Relaxed point defects in In3AlP4 (P-43m)

Each is one defect in a periodic cell, named by the atoms that it adds and removes. Nearby atoms may have rearranged, and its site needn't be the most stable one. Unless it was free, the lattice is the bulk crystal's, which may come from another functional.

One interstitial C atom (Al6CIn18P24, charge +2), loosely relaxed in r2SCAN:
49
Lattice="-5.7942 -5.7942 5.7942 -5.7942 5.7942 5.7942 -5.7942 0 -11.5883" pbc="T T T"
P -7.22 1.348 -7.179
In -8.459 -2.65 -6.072
Al -5.758 0.047 -5.792
In -8.742 2.876 -5.788
C -10.535 -4.765 -4.792
P -7.126 -1.336 -4.393
P -10.216 1.358 -4.417
P -4.397 1.387 -4.411
P -9.648 -3.851 -3.831
In -8.696 0.022 -2.902
In -2.911 -0.038 -2.921
In -11.586 2.88 -2.947
In -5.774 2.862 -2.891
In -11.871 -2.64 -2.652
P -4.413 -1.388 -1.385
P -12.961 1.351 -1.411
P -7.184 1.373 -1.393
P -10.245 4.375 -1.37
P -10.188 -1.326 -1.323
In -8.691 -2.899 0.034
Al -5.805 -0.015 -0.017
In -8.689 2.857 0.012
Al -11.577 0.052 0.056
P -12.956 -1.422 1.349
P -7.182 -1.378 1.377
P -10.189 1.386 1.418
P -4.44 1.375 1.359
P -7.19 4.388 1.373
In -2.938 0.005 2.835
In -5.826 -2.919 2.862
In -8.691 -0.031 2.91
In -11.555 2.897 2.901
In -5.826 2.862 2.87
In -14.221 -0.287 3.16
P -7.218 -4.412 4.37
P -10.217 -1.397 4.408
P -4.462 -1.372 4.372
P -7.189 1.368 4.405
P -4.418 4.365 4.369
P -12.918 1.409 4.466
Al -5.917 5.676 5.66
In -8.73 -2.933 5.771
Al -11.564 -0.034 5.828
Al -5.811 0.011 5.79
In -8.712 2.867 5.769
P -7.228 -1.376 7.139
P -10.217 1.383 7.174
P -7.214 4.379 7.171
In -8.746 0.009 8.673

One interstitial C atom (Al6CIn18P24, charge +4), loosely relaxed in r2SCAN:
49
Lattice="-5.7942 -5.7942 5.7942 -5.7942 5.7942 5.7942 -5.7942 0 -11.5883" pbc="T T T"
P -7.172 1.367 -7.175
In -8.809 2.851 -5.898
In -8.73 -2.568 -5.828
Al -5.817 0.052 -5.72
P -9.759 -4.725 -4.707
P -12.929 -1.368 -4.444
P -7.141 -1.347 -4.359
P -10.211 1.368 -4.366
P -4.396 1.425 -4.413
In -11.403 3.186 -3.15
In -8.629 0.045 -2.892
In -2.895 -0.015 -2.872
In -11.772 -2.642 -2.651
In -5.547 2.702 -2.615
P -10.04 -1.411 -1.387
P -4.432 -1.392 -1.41
P -7.201 1.383 -1.327
P -10.309 4.334 -1.236
P -13.202 1.121 -1.005
Al -11.309 -0.027 0.003
Al -5.775 -0.036 -0.004
In -8.597 -2.902 0.072
In -8.66 2.886 0.08
C -14.045 0.355 0.386
P -13.213 -1.038 1.167
P -1.428 -1.3 1.318
P -4.418 1.397 1.322
P -7.138 -1.372 1.407
P -7.189 4.447 1.383
P -10.14 1.38 1.45
In -2.927 0.071 2.841
In -5.881 2.817 2.79
In -5.782 -2.902 2.881
In -8.633 -0.023 2.921
In -11.577 2.867 2.896
In -14.523 -0.033 3.257
P -4.469 -1.274 4.337
P -4.496 4.3 4.288
P -7.16 -4.383 4.386
P -7.194 1.409 4.414
P -10.165 -1.333 4.452
P -12.91 1.398 4.476
Al -5.807 5.725 5.629
In -8.664 -2.912 5.793
Al -5.81 0.071 5.767
In -8.709 2.912 5.751
Al -11.555 0.007 5.855
P -10.167 1.419 7.187
In -8.792 -0.103 8.625

One interstitial C atom (Al6CIn18P24), loosely relaxed in r2SCAN:
49
Lattice="-5.7942 -5.7942 5.7942 -5.7942 5.7942 5.7942 -5.7942 0 -11.5883" pbc="T T T"
In -8.69 0.048 -8.646
P -10.171 -1.378 -7.154
P -7.131 1.448 -7.186
In -8.62 -2.942 -5.819
Al -5.811 0.027 -5.774
Al -11.496 0.083 -5.795
In -8.457 3.153 -5.789
P -10.144 -4.486 -4.49
P -10.051 1.544 -4.488
P -7.15 -1.405 -4.427
P -4.499 1.426 -4.337
In -11.579 -2.985 -3.078
In -11.538 3.04 -3.074
In -8.638 0.041 -3.005
In -2.952 0.019 -2.886
In -5.887 -2.815 -2.706
In -5.861 2.85 -2.713
P -13.074 1.527 -1.757
P -10.155 -1.472 -1.651
P -15.952 -1.338 -1.427
P -7.328 -4.344 -1.259
P -4.459 -1.289 -1.293
P -7.297 1.335 -1.272
P -10.274 4.363 -1.306
Al -11.647 0.029 -0.75
In -8.823 -2.796 0.109
Al -5.855 0.032 0.104
In -8.948 2.696 0.146
C -11.652 0.078 1.108
P -1.409 -1.262 1.321
P -4.435 1.41 1.444
P -7.331 4.32 1.415
P -7.256 -1.326 1.474
P -12.769 -1.156 1.674
P -10.477 1.222 1.746
In -5.821 -2.844 2.918
In -5.817 2.927 2.932
In -14.565 -0.001 3.03
In -8.705 0.012 3.088
P -7.204 -4.381 4.382
P -10.265 -1.393 4.541
P -7.161 1.443 4.5
Al -5.788 -5.759 5.704
In -8.703 -2.909 5.825
Al -11.75 -0.02 5.829
In -8.736 2.946 5.822
P -7.134 -1.35 7.112
P -10.335 1.423 7.117
In -8.79 0.002 8.493

One interstitial C atom (Al6CIn18P24, charge -2), loosely relaxed in r2SCAN:
49
Lattice="-5.7942 -5.7942 5.7942 -5.7942 5.7942 5.7942 -5.7942 0 -11.5883" pbc="T T T"
P -7.21 1.431 -7.215
In -8.758 -2.784 -5.86
Al -5.816 0.059 -5.832
In -8.651 2.978 -5.767
P -10.354 -4.302 -4.585
P -7.219 -1.314 -4.467
P -10.229 1.453 -4.452
In -2.912 0.032 -3.147
In -11.613 -2.845 -2.917
In -14.419 0.045 -2.878
In -8.716 0.067 -2.942
In -11.577 2.985 -2.898
In -6.074 -2.966 -2.812
C -7.684 -4.007 -1.791
P -4.464 -1.357 -1.519
P -10.181 4.542 -1.454
P -15.961 -1.373 -1.406
P -10.341 -1.205 -1.442
P -7.215 1.441 -1.402
P -12.986 1.49 -1.379
In -8.742 -2.801 -0.27
Al -5.795 0.017 -0.083
Al -11.63 0.127 0.028
In -8.667 3.045 -0.019
P -10.271 -4.269 1.285
P -7.207 -1.382 1.251
P -4.385 1.378 1.314
P -13.008 -1.237 1.424
P -10.258 1.493 1.403
P -7.067 4.223 1.549
In -5.844 -2.91 2.775
In -8.707 0.012 2.787
In -2.887 0.015 2.831
In -14.548 0.316 2.786
In -11.631 -2.826 2.887
In -5.724 2.751 3.002
P -7.206 -4.453 4.271
P -4.481 -1.329 4.307
P -10.101 -1.428 4.375
P -7.219 1.326 4.42
P -13.284 0.541 5.329
Al -5.834 -5.778 5.675
In -8.619 -2.94 5.718
In -8.724 2.963 5.688
Al -5.808 0.012 5.787
Al -11.339 -0.221 6.015
P -7.195 -1.371 7.149
P -7.175 4.432 7.097
P -10.08 1.421 7.199

One interstitial C atom (Al6CIn18P24, charge -1, atomic moments summing to 0.4 μB), loosely relaxed in r2SCAN:
49
Lattice="-5.7942 -5.7942 5.7942 -5.7942 5.7942 5.7942 -5.7942 0 -11.5883" pbc="T T T"
P -7.218 1.444 -7.245
In -8.819 -2.845 -5.873
Al -5.817 0.068 -5.894
In -8.697 2.938 -5.777
P -7.311 -1.23 -4.585
P -10.248 -4.416 -4.475
P -10.281 1.438 -4.463
In -11.616 -2.882 -2.982
In -6.085 -2.777 -3.029
In -2.942 0.01 -2.975
In -8.769 0.073 -2.957
In -5.804 2.88 -2.964
In -11.622 2.981 -2.942
In -14.365 -0.022 -2.784
C -7.591 -3.93 -1.812
P -4.512 -1.366 -1.501
P -10.361 -1.243 -1.477
P -7.228 1.403 -1.431
P -10.186 4.489 -1.443
P -12.959 1.483 -1.341
In -8.8 -2.803 -0.28
Al -5.849 -0.007 -0.054
Al -11.639 0.075 0.031
In -8.767 2.892 -0.025
P -10.192 -4.361 1.254
P -7.285 -1.383 1.282
P -1.468 -1.379 1.309
P -4.45 1.37 1.34
P -13.005 -1.313 1.418
P -10.3 1.449 1.428
P -7.209 4.294 1.428
In -5.86 -2.932 2.744
In -8.738 0.009 2.862
In -2.934 0.007 2.865
In -5.811 2.829 2.93
In -14.418 0.228 2.953
P -7.178 -4.443 4.327
P -4.525 -1.361 4.313
P -10.152 -1.497 4.37
P -7.252 1.375 4.411
P -4.416 4.396 4.4
P -12.123 1.666 5.215
In -8.854 2.87 5.731
Al -5.828 5.78 5.746
In -8.662 -2.978 5.751
Al -5.853 0.01 5.758
Al -11.365 -0.301 6.017
P -7.211 -1.387 7.133
P -10.069 1.284 7.317

One interstitial C atom (Al6CIn18P24, charge +1, atomic moments summing to 0.5 μB), loosely relaxed in r2SCAN:
49
Lattice="-5.7942 -5.7942 5.7942 -5.7942 5.7942 5.7942 -5.7942 0 -11.5883" pbc="T T T"
In -8.694 0.044 -8.649
P -10.183 -1.368 -7.157
P -7.131 1.445 -7.188
In -8.654 -2.918 -5.817
Al -5.805 0.031 -5.785
Al -11.512 0.081 -5.8
In -8.491 3.128 -5.828
P -10.15 -4.48 -4.481
P -10.065 1.539 -4.492
P -7.138 -1.413 -4.44
P -4.505 1.434 -4.342
In -11.584 -2.972 -3.061
In -11.553 3.026 -3.072
In -8.623 0.052 -3.028
In -2.958 0.02 -2.883
In -5.921 -2.823 -2.696
In -5.812 2.862 -2.685
P -13.092 1.527 -1.727
P -10.119 -1.466 -1.644
P -4.466 -1.31 -1.313
P -7.286 1.35 -1.294
P -10.267 4.37 -1.333
P -7.316 -4.348 -1.235
Al -11.638 0.026 -0.799
In -8.81 -2.794 0.124
Al -5.85 0.033 0.09
In -8.925 2.726 0.109
C -11.626 0.054 1.092
P -1.417 -1.273 1.326
P -4.434 1.405 1.438
P -7.336 4.326 1.419
P -7.253 -1.317 1.476
P -12.782 -1.163 1.657
P -10.447 1.214 1.73
In -5.821 -2.847 2.924
In -5.822 2.919 2.921
In -8.692 -0.033 3.127
In -14.569 0.051 3.052
P -7.205 -4.385 4.382
P -7.176 1.449 4.492
P -10.259 -1.389 4.577
Al -5.798 -5.767 5.713
In -8.684 -2.924 5.841
In -8.743 2.945 5.823
Al -11.743 -0.018 5.86
P -7.136 -1.345 7.122
P -10.33 1.429 7.129
In -8.796 -0.003 8.502
P -10.176 -1.338 10.158

One interstitial C atom (Al6CIn18P24, charge +3, atomic moments summing to 0.5 μB), loosely relaxed in r2SCAN:
49
Lattice="-5.7942 -5.7942 5.7942 -5.7942 5.7942 5.7942 -5.7942 0 -11.5883" pbc="T T T"
In -8.612 0.06 -8.751
P -10.167 -1.259 -7.188
P -7.096 1.369 -7.206
In -8.534 -2.66 -5.902
Al -5.731 0.026 -5.782
Al -11.586 0.065 -5.788
In -8.631 2.788 -5.77
C -11.421 -4.485 -5.615
P -10.24 -4.105 -4.445
P -12.991 -1.257 -4.376
P -7.118 -1.3 -4.363
P -10.184 1.365 -4.383
P -4.378 1.429 -4.373
In -3.042 -0.222 -3.016
In -8.674 0.025 -2.862
In -5.814 2.914 -2.877
In -11.695 -2.66 -2.755
In -11.56 2.796 -2.827
P -7.166 1.41 -1.373
P -10.223 4.417 -1.401
P -4.424 -1.43 -1.328
P -10.166 -1.317 -1.309
P -13.016 1.365 -1.324
In -8.673 -2.903 -0.001
Al -5.803 0.013 -0.026
In -8.704 2.898 -0.023
Al -11.599 0.024 0.05
P -4.361 1.352 1.314
P -12.985 -1.4 1.36
P -7.195 -1.353 1.363
P -10.215 1.421 1.38
P -7.154 4.384 1.376
In -5.661 -2.702 2.813
In -5.808 2.781 2.826
In -14.513 -0.062 2.855
In -8.716 0.021 2.859
In -11.595 2.89 2.891
P -4.327 4.195 4.318
P -10.235 -1.328 4.38
P -13.035 1.392 4.35
P -7.197 1.357 4.385
P -6.826 -4.235 4.787
Al -5.904 5.131 5.692
Al -11.665 0.015 5.753
In -8.758 2.76 5.787
In -8.799 -2.689 5.919
P -10.314 1.346 7.204
P -7.273 4.185 7.265
In -8.773 0.064 8.745
